Relaxed structures from a DFT study of these cases:
- MoO2Cl2 adsorbed on a full inhibitor layer of trichloro(propyl)silane (bound by Si(nPr)Cl3 → SiC3H7Cl2* + Cl*; 1.7 per nm²) on bare TiN(100)
- the reaction [C3H7Cl2Si]* + MoO2Cl2 → Cl* + [C3H7Cl2Si]MoO2Cl* at a full inhibitor layer of trichloro(propyl)silane (bound by Si(nPr)Cl3 → SiC3H7Cl2* + Cl*; 1.7 per nm²) on bare TiN(100)
- MoO2Cl2 adsorbed on a full inhibitor layer of trichloro(propyl)silane (bound by Si(nPr)Cl3 → SiC3H7Cl2* + Cl*; 1.7 per nm²), less one molecule per cell, on bare TiN(100)
- the reaction MoO2Cl2 → MoO2Cl* + Cl* at a full inhibitor layer of trichloro(propyl)silane (bound by Si(nPr)Cl3 → SiC3H7Cl2* + Cl*; 1.7 per nm²), less one molecule per cell, on bare TiN(100)

They can include metastable forms and reference structures, such as a clean host or a free molecule. Learned potentials proposed many of the starting structures, and made any amorphous part.

A slab (C9Cl11H21MoN80O2Si3Ti80), relaxed in r2SCAN+rVV10 with the first 80 atoms held:
207
Lattice="13.3585 0 0 0 13.3585 0 0 0 27.5" pbc="T T F"
N 0 0 6
N 6.679 0 6
Ti 4.676 0.668 6
Ti 11.355 0.668 6
N 2.672 1.336 6
N 9.351 1.336 6
Ti 0.668 2.004 6
Ti 7.347 2.004 6
N 5.343 2.672 6
N 12.023 2.672 6
Ti 3.34 3.34 6
Ti 10.019 3.34 6
N 1.336 4.008 6
N 8.015 4.008 6
Ti 6.011 4.676 6
Ti 12.691 4.676 6
N 4.008 5.343 6
N 10.687 5.343 6
Ti 2.004 6.011 6
Ti 8.683 6.011 6
N 0 6.679 6
N 6.679 6.679 6
Ti 4.676 7.347 6
Ti 11.355 7.347 6
N 2.672 8.015 6
N 9.351 8.015 6
Ti 0.668 8.683 6
Ti 7.347 8.683 6
N 5.343 9.351 6
N 12.023 9.351 6
Ti 3.34 10.019 6
Ti 10.019 10.019 6
N 1.336 10.687 6
N 8.015 10.687 6
Ti 6.011 11.355 6
Ti 12.691 11.355 6
N 4.008 12.023 6
N 10.687 12.023 6
Ti 2.004 12.691 6
Ti 8.683 12.691 6
Ti 0 0 8.112
Ti 6.679 0 8.112
N 4.676 0.668 8.112
N 11.355 0.668 8.112
Ti 2.672 1.336 8.112
Ti 9.351 1.336 8.112
N 0.668 2.004 8.112
N 7.347 2.004 8.112
Ti 5.343 2.672 8.112
Ti 12.023 2.672 8.112
N 3.34 3.34 8.112
N 10.019 3.34 8.112
Ti 1.336 4.008 8.112
Ti 8.015 4.008 8.112
N 6.011 4.676 8.112
N 12.691 4.676 8.112
Ti 4.008 5.343 8.112
Ti 10.687 5.343 8.112
N 2.004 6.011 8.112
N 8.683 6.011 8.112
Ti 0 6.679 8.112
Ti 6.679 6.679 8.112
N 4.676 7.347 8.112
N 11.355 7.347 8.112
Ti 2.672 8.015 8.112
Ti 9.351 8.015 8.112
N 0.668 8.683 8.112
N 7.347 8.683 8.112
Ti 5.343 9.351 8.112
Ti 12.023 9.351 8.112
N 3.34 10.019 8.112
N 10.019 10.019 8.112
Ti 1.336 10.687 8.112
Ti 8.015 10.687 8.112
N 6.011 11.355 8.112
N 12.691 11.355 8.112
Ti 4.008 12.023 8.112
Ti 10.687 12.023 8.112
N 2.004 12.691 8.112
N 8.683 12.691 8.112
N 6.679 0 10.242
Ti 4.661 0.7 10.216
Ti 11.373 0.671 10.232
Ti 7.355 2.023 10.228
N 5.34 2.674 10.227
Ti 3.323 3.334 10.232
Ti 10.033 3.347 10.238
N 1.334 4.012 10.243
Ti 5.995 4.652 10.225
Ti 12.678 4.656 10.225
Ti 2.013 5.998 10.228
Ti 8.708 5.984 10.225
N 6.683 6.678 10.243
Ti 11.355 7.345 10.22
Ti 4.659 7.36 10.233
N 2.663 8.009 10.232
N 9.349 8.015 10.243
Ti 0.666 8.696 10.235
Ti 7.344 8.705 10.236
N 5.342 9.347 10.245
Ti 3.335 9.993 10.224
Ti 10.037 10.024 10.226
N 8.022 10.687 10.247
Ti 6.018 11.332 10.225
Ti 12.682 11.345 10.241
N 4.003 12.024 10.24
N 10.693 12.028 10.235
Ti 1.975 12.704 10.23
Ti 8.707 12.676 10.22
N 13.357 0.002 10.274
N 2.665 1.334 10.264
N 9.355 1.337 10.259
N 12.017 2.669 10.251
N 8.018 4.008 10.254
N 4.008 5.342 10.253
N 10.691 5.344 10.267
N 0.003 6.676 10.253
N 12.026 9.348 10.266
N 1.336 10.689 10.257
Ti 0.672 2.011 10.386
Ti 6.675 6.692 12.229
Ti 13.357 6.688 12.248
Ti 9.351 8.018 12.238
Ti 4.018 12.017 12.225
Ti 6.673 13.353 12.227
N 4.699 0.651 12.329
N 11.345 0.658 12.299
Ti 9.321 1.328 12.324
N 7.344 1.993 12.335
Ti 5.366 2.653 12.331
N 3.347 3.343 12.301
N 9.994 3.349 12.339
Ti 8.019 4.022 12.325
N 6.02 4.694 12.273
N 12.684 4.704 12.292
Ti 4.017 5.354 12.319
N 8.676 6.025 12.321
N 4.688 7.34 12.332
N 11.355 7.35 12.279
Ti 2.682 7.998 12.341
N 0.664 8.677 12.338
Ti 5.354 9.355 12.32
N 3.353 10.028 12.272
N 10.013 10.012 12.305
Ti 1.341 10.675 12.318
Ti 7.993 10.69 12.324
N 12.687 11.324 12.324
N 6.005 11.366 12.348
Ti 10.689 12 12.333
N 2.013 12.681 12.316
N 8.666 12.693 12.271
Ti 2.716 1.31 12.415
N 0.668 2.02 12.386
N 2.006 6.019 12.353
N 7.354 8.676 12.374
Ti 11.993 2.671 12.461
Ti 10.682 5.36 12.532
Ti 12.026 9.346 12.51
Ti 13.353 13.345 12.453
Ti 1.356 4.035 12.568
O 12.06 2.633 14.384
O 1.314 3.906 14.386
Mo 0.468 2.197 14.488
Cl 2.833 1.202 14.82
Cl 10.709 5.538 14.777
Cl 11.879 9.228 14.791
Cl 13.228 13.167 14.849
Cl 9.224 0.955 14.884
Si 5.555 3.365 14.853
Cl 7.608 4.145 14.923
Cl 4.377 5.223 14.916
Si 2.933 8.69 14.862
Cl 5.032 9.372 14.928
Cl 1.862 10.584 14.923
Cl 8.13 11.03 14.892
Si 10.007 12.239 14.882
H 0.681 6.906 15.003
H 5.634 0.671 15.905
H 1.331 5.7 16.113
C 0.706 6.593 16.058
H 13.047 6.312 16.328
H 7.049 1.39 16.647
C 5.337 2.704 16.589
C 2.688 8.095 16.623
C 5.962 1.311 16.735
C 10.491 12.11 16.689
Cl 0.424 2.482 16.827
H 4.259 2.662 16.778
H 3.345 7.23 16.765
H 0.595 8.6 16.837
H 10.97 11.133 16.819
H 11.276 12.861 16.831
C 1.234 7.718 16.937
H 5.766 3.404 17.314
H 3.049 8.883 17.294
H 8.875 13.265 17.545
H 8.625 11.532 17.617
C 9.383 12.312 17.726
H 1.174 7.41 17.985
H 4.512 0.518 18.133
C 5.594 0.643 18.053
H 6.059 13.017 18.138
H 5.924 1.247 18.901
C 9.935 12.296 19.147
H 10.672 13.089 19.287
H 10.426 11.344 19.362
H 9.14 12.439 19.881

A slab (C9Cl11H21MoN80O2Si3Ti80), relaxed in r2SCAN+rVV10 with the first 80 atoms held:
207
Lattice="13.3585 0 0 0 13.3585 0 0 0 27.5" pbc="T T F"
N 0 0 6
N 6.679 0 6
Ti 4.676 0.668 6
Ti 11.355 0.668 6
N 2.672 1.336 6
N 9.351 1.336 6
Ti 0.668 2.004 6
Ti 7.347 2.004 6
N 5.343 2.672 6
N 12.023 2.672 6
Ti 3.34 3.34 6
Ti 10.019 3.34 6
N 1.336 4.008 6
N 8.015 4.008 6
Ti 6.011 4.676 6
Ti 12.691 4.676 6
N 4.008 5.343 6
N 10.687 5.343 6
Ti 2.004 6.011 6
Ti 8.683 6.011 6
N 0 6.679 6
N 6.679 6.679 6
Ti 4.676 7.347 6
Ti 11.355 7.347 6
N 2.672 8.015 6
N 9.351 8.015 6
Ti 0.668 8.683 6
Ti 7.347 8.683 6
N 5.343 9.351 6
N 12.023 9.351 6
Ti 3.34 10.019 6
Ti 10.019 10.019 6
N 1.336 10.687 6
N 8.015 10.687 6
Ti 6.011 11.355 6
Ti 12.691 11.355 6
N 4.008 12.023 6
N 10.687 12.023 6
Ti 2.004 12.691 6
Ti 8.683 12.691 6
Ti 0 0 8.112
Ti 6.679 0 8.112
N 4.676 0.668 8.112
N 11.355 0.668 8.112
Ti 2.672 1.336 8.112
Ti 9.351 1.336 8.112
N 0.668 2.004 8.112
N 7.347 2.004 8.112
Ti 5.343 2.672 8.112
Ti 12.023 2.672 8.112
N 3.34 3.34 8.112
N 10.019 3.34 8.112
Ti 1.336 4.008 8.112
Ti 8.015 4.008 8.112
N 6.011 4.676 8.112
N 12.691 4.676 8.112
Ti 4.008 5.343 8.112
Ti 10.687 5.343 8.112
N 2.004 6.011 8.112
N 8.683 6.011 8.112
Ti 0 6.679 8.112
Ti 6.679 6.679 8.112
N 4.676 7.347 8.112
N 11.355 7.347 8.112
Ti 2.672 8.015 8.112
Ti 9.351 8.015 8.112
N 0.668 8.683 8.112
N 7.347 8.683 8.112
Ti 5.343 9.351 8.112
Ti 12.023 9.351 8.112
N 3.34 10.019 8.112
N 10.019 10.019 8.112
Ti 1.336 10.687 8.112
Ti 8.015 10.687 8.112
N 6.011 11.355 8.112
N 12.691 11.355 8.112
Ti 4.008 12.023 8.112
Ti 10.687 12.023 8.112
N 2.004 12.691 8.112
N 8.683 12.691 8.112
N 6.679 0 10.242
Ti 4.661 0.7 10.216
Ti 11.374 0.671 10.232
Ti 7.355 2.023 10.229
N 5.34 2.673 10.228
Ti 3.324 3.333 10.232
Ti 10.034 3.348 10.238
N 1.334 4.013 10.242
Ti 5.996 4.652 10.224
Ti 12.678 4.656 10.225
Ti 2.013 5.997 10.228
Ti 8.707 5.984 10.224
N 6.683 6.678 10.243
Ti 11.356 7.345 10.22
Ti 4.659 7.36 10.233
N 2.663 8.009 10.232
N 9.349 8.015 10.243
Ti 0.667 8.697 10.235
Ti 7.344 8.704 10.235
N 5.342 9.347 10.245
Ti 3.335 9.994 10.223
Ti 10.037 10.025 10.226
N 8.022 10.687 10.247
Ti 6.018 11.332 10.226
Ti 12.682 11.346 10.241
N 4.003 12.024 10.24
N 10.693 12.027 10.234
Ti 1.976 12.704 10.23
Ti 8.707 12.677 10.22
N 13.357 0.001 10.273
N 2.665 1.334 10.264
N 9.356 1.337 10.259
N 12.016 2.67 10.25
N 8.018 4.008 10.254
N 4.008 5.341 10.253
N 10.691 5.344 10.267
N 0.003 6.676 10.253
N 12.026 9.348 10.266
N 1.336 10.69 10.257
Ti 0.672 2.012 10.383
Ti 6.676 6.693 12.229
Ti 13.357 6.688 12.248
Ti 9.351 8.018 12.238
Ti 4.018 12.018 12.225
Ti 6.676 13.353 12.228
N 4.699 0.652 12.328
N 11.346 0.658 12.298
Ti 9.323 1.329 12.324
N 7.345 1.993 12.336
Ti 5.365 2.651 12.332
N 3.347 3.342 12.3
N 9.996 3.349 12.339
Ti 8.017 4.022 12.326
N 6.02 4.694 12.273
N 12.684 4.703 12.29
Ti 4.019 5.353 12.319
N 8.676 6.025 12.321
N 4.688 7.34 12.332
N 11.356 7.351 12.279
Ti 2.681 7.997 12.342
N 0.665 8.676 12.338
Ti 5.353 9.355 12.321
N 3.353 10.028 12.272
N 10.013 10.012 12.305
Ti 1.342 10.675 12.318
Ti 7.994 10.689 12.324
N 12.687 11.325 12.324
N 6.005 11.366 12.349
Ti 10.688 12 12.333
N 2.013 12.681 12.316
N 8.666 12.692 12.271
Ti 2.713 1.311 12.417
N 0.666 2.019 12.387
N 2.007 6.02 12.351
N 7.354 8.676 12.374
Ti 11.995 2.672 12.461
Ti 10.681 5.36 12.53
Ti 12.025 9.345 12.509
Ti 13.352 13.342 12.452
Ti 1.355 4.031 12.564
O 12.068 2.633 14.379
O 1.316 3.918 14.39
Mo 0.48 2.207 14.489
Cl 2.84 1.205 14.824
Cl 10.714 5.537 14.776
Cl 11.878 9.228 14.791
Cl 13.231 13.171 14.85
Cl 9.228 0.956 14.883
Si 5.555 3.365 14.856
Cl 7.608 4.147 14.921
Cl 4.378 5.224 14.915
Si 2.933 8.689 14.863
Cl 5.032 9.372 14.927
Cl 1.862 10.583 14.924
Cl 8.132 11.032 14.893
Si 10.01 12.239 14.882
H 0.678 6.903 15.015
H 5.621 0.671 15.967
H 1.337 5.701 16.122
C 0.71 6.592 16.071
H 13.053 6.309 16.345
H 7.059 1.413 16.64
C 5.343 2.722 16.6
C 2.692 8.097 16.626
C 10.494 12.115 16.689
C 5.976 1.336 16.766
Cl 0.426 2.488 16.829
H 4.265 2.678 16.794
H 3.349 7.232 16.767
H 0.599 8.601 16.845
H 10.98 11.141 16.821
H 11.275 12.871 16.83
C 1.239 7.72 16.945
H 5.771 3.436 17.312
H 3.054 8.886 17.294
H 8.866 13.258 17.537
H 8.635 11.523 17.621
C 9.384 12.313 17.725
H 1.182 7.415 17.994
C 5.654 0.708 18.116
H 4.576 0.591 18.241
H 6.117 13.082 18.213
H 6.02 1.335 18.933
C 9.936 12.312 19.146
H 10.662 13.116 19.281
H 10.437 11.368 19.369
H 9.138 12.451 19.878

A slab (C9Cl11H21MoN80O2Si3Ti80), relaxed in r2SCAN+rVV10 with the first 80 atoms held:
207
Lattice="13.3585 0 0 0 13.3585 0 0 0 27.5" pbc="T T F"
N 0 0 6
N 6.679 0 6
Ti 4.676 0.668 6
Ti 11.355 0.668 6
N 2.672 1.336 6
N 9.351 1.336 6
Ti 0.668 2.004 6
Ti 7.347 2.004 6
N 5.343 2.672 6
N 12.023 2.672 6
Ti 3.34 3.34 6
Ti 10.019 3.34 6
N 1.336 4.008 6
N 8.015 4.008 6
Ti 6.011 4.676 6
Ti 12.691 4.676 6
N 4.008 5.343 6
N 10.687 5.343 6
Ti 2.004 6.011 6
Ti 8.683 6.011 6
N 0 6.679 6
N 6.679 6.679 6
Ti 4.676 7.347 6
Ti 11.355 7.347 6
N 2.672 8.015 6
N 9.351 8.015 6
Ti 0.668 8.683 6
Ti 7.347 8.683 6
N 5.343 9.351 6
N 12.023 9.351 6
Ti 3.34 10.019 6
Ti 10.019 10.019 6
N 1.336 10.687 6
N 8.015 10.687 6
Ti 6.011 11.355 6
Ti 12.691 11.355 6
N 4.008 12.023 6
N 10.687 12.023 6
Ti 2.004 12.691 6
Ti 8.683 12.691 6
Ti 0 0 8.112
Ti 6.679 0 8.112
N 4.676 0.668 8.112
N 11.355 0.668 8.112
Ti 2.672 1.336 8.112
Ti 9.351 1.336 8.112
N 0.668 2.004 8.112
N 7.347 2.004 8.112
Ti 5.343 2.672 8.112
Ti 12.023 2.672 8.112
N 3.34 3.34 8.112
N 10.019 3.34 8.112
Ti 1.336 4.008 8.112
Ti 8.015 4.008 8.112
N 6.011 4.676 8.112
N 12.691 4.676 8.112
Ti 4.008 5.343 8.112
Ti 10.687 5.343 8.112
N 2.004 6.011 8.112
N 8.683 6.011 8.112
Ti 0 6.679 8.112
Ti 6.679 6.679 8.112
N 4.676 7.347 8.112
N 11.355 7.347 8.112
Ti 2.672 8.015 8.112
Ti 9.351 8.015 8.112
N 0.668 8.683 8.112
N 7.347 8.683 8.112
Ti 5.343 9.351 8.112
Ti 12.023 9.351 8.112
N 3.34 10.019 8.112
N 10.019 10.019 8.112
Ti 1.336 10.687 8.112
Ti 8.015 10.687 8.112
N 6.011 11.355 8.112
N 12.691 11.355 8.112
Ti 4.008 12.023 8.112
Ti 10.687 12.023 8.112
N 2.004 12.691 8.112
N 8.683 12.691 8.112
N 6.68 0 10.243
Ti 4.662 0.7 10.216
Ti 11.373 0.671 10.231
Ti 7.354 2.022 10.231
N 5.34 2.673 10.229
N 12.015 2.67 10.248
Ti 3.324 3.333 10.231
Ti 10.033 3.347 10.237
N 1.334 4.014 10.242
Ti 5.996 4.652 10.224
Ti 12.677 4.656 10.223
Ti 2.013 5.997 10.229
Ti 8.707 5.984 10.224
N 6.683 6.678 10.243
Ti 11.356 7.345 10.22
Ti 4.659 7.36 10.234
N 2.664 8.009 10.232
N 9.349 8.015 10.242
Ti 0.668 8.697 10.235
Ti 7.344 8.704 10.236
N 5.342 9.347 10.245
Ti 3.336 9.995 10.224
Ti 10.038 10.025 10.225
N 8.023 10.687 10.247
Ti 6.018 11.333 10.228
Ti 12.683 11.346 10.24
N 4.004 12.025 10.242
N 10.693 12.027 10.233
Ti 1.977 12.704 10.232
Ti 8.706 12.677 10.222
N 13.357 0 10.272
N 2.665 1.334 10.266
N 9.355 1.336 10.26
N 8.017 4.008 10.255
N 4.008 5.341 10.254
N 10.691 5.344 10.266
N 0.003 6.676 10.254
N 12.026 9.348 10.265
N 1.337 10.69 10.257
Ti 0.67 2.013 10.38
Ti 0 6.688 12.248
Ti 6.676 6.693 12.229
Ti 9.352 8.017 12.237
Ti 4.018 12.02 12.227
Ti 6.676 13.352 12.232
N 4.696 0.653 12.328
N 11.345 0.658 12.297
Ti 9.322 1.327 12.326
N 7.344 1.992 12.34
Ti 5.366 2.652 12.333
N 3.345 3.342 12.3
N 9.995 3.349 12.339
Ti 8.018 4.023 12.326
N 6.019 4.694 12.273
N 12.682 4.704 12.287
Ti 4.016 5.351 12.321
N 2.007 6.023 12.349
N 8.676 6.025 12.32
N 4.688 7.339 12.334
N 11.356 7.351 12.278
Ti 2.681 7.996 12.343
N 0.665 8.676 12.337
Ti 5.354 9.356 12.321
N 3.354 10.029 12.272
N 10.016 10.011 12.301
Ti 1.342 10.676 12.318
Ti 7.997 10.687 12.325
N 12.689 11.327 12.325
Ti 10.691 12 12.329
N 2.014 12.683 12.318
N 8.666 12.691 12.274
Ti 2.708 1.315 12.421
N 0.662 2.017 12.384
N 7.354 8.675 12.373
N 6.006 11.365 12.352
Ti 13.352 13.341 12.446
Ti 11.993 2.673 12.464
Ti 10.682 5.361 12.53
Ti 12.026 9.345 12.507
Ti 1.349 4.025 12.55
O 12.067 2.639 14.373
O 1.311 3.943 14.389
Mo 0.489 2.237 14.486
Cl 2.829 1.234 14.828
Cl 10.719 5.54 14.775
Cl 11.883 9.223 14.789
Cl 13.239 13.187 14.845
Cl 9.233 0.937 14.891
Si 5.569 3.353 14.866
Cl 7.616 4.161 14.913
Cl 4.366 5.197 14.917
Si 2.935 8.692 14.864
Cl 5.034 9.377 14.928
Cl 1.865 10.587 14.925
Cl 8.181 10.974 14.889
Si 10.032 12.227 14.88
H 0.684 6.897 15.025
H 6.067 0.498 15.152
H 1.335 5.7 16.143
C 0.712 6.594 16.084
C 5.965 0.33 16.234
H 4.939 0.001 16.41
H 13.054 6.317 16.358
H 6.639 12.874 16.501
C 2.697 8.1 16.627
C 5.406 2.795 16.653
C 10.527 12.096 16.683
Cl 0.408 2.525 16.825
H 4.348 2.569 16.823
H 3.354 7.233 16.766
H 0.605 8.606 16.849
H 11.001 11.116 16.807
H 11.318 12.841 16.819
H 7.341 1.861 16.87
C 6.289 1.596 17.018
C 1.245 7.725 16.951
H 5.652 3.658 17.282
H 3.063 8.887 17.295
H 8.661 11.536 17.623
H 8.939 13.267 17.566
C 9.432 12.304 17.732
H 1.19 7.424 18.002
H 6.175 1.39 18.086
C 9.999 12.264 19.147
H 10.476 11.302 19.348
H 10.75 13.044 19.286
H 9.215 12.413 19.891

A slab (C9Cl9H21N80Si3Ti80), relaxed in r2SCAN+rVV10 with the first 80 atoms held:
202
Lattice="13.3585 0 0 0 13.3585 0 0 0 27.5" pbc="T T F"
N 0 0 6
N 6.679 0 6
Ti 4.676 0.668 6
Ti 11.355 0.668 6
N 2.672 1.336 6
N 9.351 1.336 6
Ti 0.668 2.004 6
Ti 7.347 2.004 6
N 5.343 2.672 6
N 12.023 2.672 6
Ti 3.34 3.34 6
Ti 10.019 3.34 6
N 1.336 4.008 6
N 8.015 4.008 6
Ti 6.011 4.676 6
Ti 12.691 4.676 6
N 4.008 5.343 6
N 10.687 5.343 6
Ti 2.004 6.011 6
Ti 8.683 6.011 6
N 0 6.679 6
N 6.679 6.679 6
Ti 4.676 7.347 6
Ti 11.355 7.347 6
N 2.672 8.015 6
N 9.351 8.015 6
Ti 0.668 8.683 6
Ti 7.347 8.683 6
N 5.343 9.351 6
N 12.023 9.351 6
Ti 3.34 10.019 6
Ti 10.019 10.019 6
N 1.336 10.687 6
N 8.015 10.687 6
Ti 6.011 11.355 6
Ti 12.691 11.355 6
N 4.008 12.023 6
N 10.687 12.023 6
Ti 2.004 12.691 6
Ti 8.683 12.691 6
Ti 0 0 8.112
Ti 6.679 0 8.112
N 4.676 0.668 8.112
N 11.355 0.668 8.112
Ti 2.672 1.336 8.112
Ti 9.351 1.336 8.112
N 0.668 2.004 8.112
N 7.347 2.004 8.112
Ti 5.343 2.672 8.112
Ti 12.023 2.672 8.112
N 3.34 3.34 8.112
N 10.019 3.34 8.112
Ti 1.336 4.008 8.112
Ti 8.015 4.008 8.112
N 6.011 4.676 8.112
N 12.691 4.676 8.112
Ti 4.008 5.343 8.112
Ti 10.687 5.343 8.112
N 2.004 6.011 8.112
N 8.683 6.011 8.112
Ti 0 6.679 8.112
Ti 6.679 6.679 8.112
N 4.676 7.347 8.112
N 11.355 7.347 8.112
Ti 2.672 8.015 8.112
Ti 9.351 8.015 8.112
N 0.668 8.683 8.112
N 7.347 8.683 8.112
Ti 5.343 9.351 8.112
Ti 12.023 9.351 8.112
N 3.34 10.019 8.112
N 10.019 10.019 8.112
Ti 1.336 10.687 8.112
Ti 8.015 10.687 8.112
N 6.011 11.355 8.112
N 12.691 11.355 8.112
Ti 4.008 12.023 8.112
Ti 10.687 12.023 8.112
N 2.004 12.691 8.112
N 8.683 12.691 8.112
N 6.676 0.001 10.249
Ti 4.65 0.7 10.219
Ti 11.339 0.658 10.234
Ti 0.696 1.999 10.218
Ti 7.352 2.016 10.242
N 5.349 2.671 10.225
N 12.023 2.667 10.245
Ti 3.352 3.32 10.228
Ti 10.007 3.35 10.234
N 1.333 4.014 10.246
Ti 5.999 4.657 10.23
Ti 12.654 4.685 10.219
Ti 2.024 6.021 10.239
Ti 8.712 5.982 10.23
N 6.684 6.679 10.248
Ti 4.66 7.358 10.236
Ti 11.356 7.352 10.224
N 2.664 8.013 10.231
N 9.348 8.017 10.248
Ti 0.666 8.69 10.24
Ti 7.343 8.703 10.239
Ti 3.335 9.988 10.229
Ti 10.039 10.036 10.235
Ti 6.016 11.34 10.233
Ti 12.682 11.333 10.234
N 4.01 12.021 10.242
N 10.693 12.024 10.227
Ti 2.006 12.697 10.222
Ti 8.704 12.676 10.228
N 13.355 13.354 10.249
N 2.669 1.334 10.266
N 9.348 1.337 10.255
N 8.009 4.007 10.256
N 4.008 5.34 10.255
N 10.686 5.345 10.269
N 0.004 6.678 10.25
N 5.343 9.349 10.25
N 12.026 9.347 10.272
N 1.337 10.689 10.255
N 8.022 10.687 10.253
Ti 0.011 0.013 12.242
Ti 12.01 2.677 12.233
Ti 1.341 4.002 12.236
Ti 6.679 6.692 12.234
Ti 9.354 8.014 12.244
Ti 4.007 12.035 12.233
Ti 6.674 13.354 12.238
N 4.676 0.659 12.347
N 11.372 0.678 12.347
Ti 9.338 1.329 12.323
N 0.647 2.012 12.326
N 7.344 1.991 12.345
Ti 5.337 2.645 12.331
N 3.327 3.34 12.313
N 10.018 3.332 12.344
Ti 8.016 4.017 12.328
N 6.014 4.693 12.281
N 12.704 4.667 12.328
Ti 4.008 5.352 12.321
N 8.677 6.022 12.338
Ti 13.356 6.671 12.252
N 4.686 7.34 12.342
N 11.353 7.339 12.292
Ti 2.672 7.995 12.341
N 0.663 8.678 12.336
Ti 5.353 9.36 12.321
N 3.351 10.035 12.277
N 10.018 10.012 12.305
Ti 1.33 10.689 12.316
Ti 8.005 10.687 12.321
Ti 10.723 12.021 12.33
N 2.003 12.689 12.316
N 8.669 12.696 12.286
N 1.997 6 12.378
N 7.355 8.678 12.381
N 6.007 11.369 12.358
N 12.703 11.359 12.362
Ti 2.662 1.332 12.47
Ti 10.688 5.344 12.496
Ti 12.025 9.342 12.486
Cl 2.51 1.341 14.799
Cl 10.76 5.374 14.79
Si 2.904 8.734 14.848
Cl 11.869 9.196 14.793
Cl 9.268 0.935 14.917
Si 5.535 3.316 14.854
Cl 7.572 4.137 14.941
Cl 4.31 5.156 14.938
H 0.716 6.862 14.937
Cl 1.812 10.635 14.927
Cl 8.233 10.981 14.931
Si 10.063 12.213 14.863
Cl 4.994 9.418 14.951
H 6.042 0.45 15.058
H 1.415 5.666 16.032
C 0.742 6.527 15.983
C 5.863 0.259 16.126
H 13.093 6.202 16.235
H 4.809 13.346 16.223
H 6.474 12.761 16.411
C 5.343 2.713 16.623
C 2.649 8.114 16.603
C 10.663 12.092 16.635
H 3.348 7.281 16.742
H 11.096 11.092 16.745
H 11.504 12.797 16.705
H 7.259 1.736 16.841
H 4.281 2.486 16.758
H 0.529 8.506 16.787
C 1.212 7.659 16.889
C 6.201 1.487 16.962
H 5.585 3.55 17.287
H 2.957 8.905 17.296
H 9.186 13.347 17.599
H 8.839 11.632 17.685
C 9.648 12.366 17.747
H 1.147 7.332 17.931
H 6.064 1.245 18.021
C 10.286 12.307 19.13
H 11.071 13.06 19.23
H 10.739 11.329 19.309
H 9.548 12.485 19.914
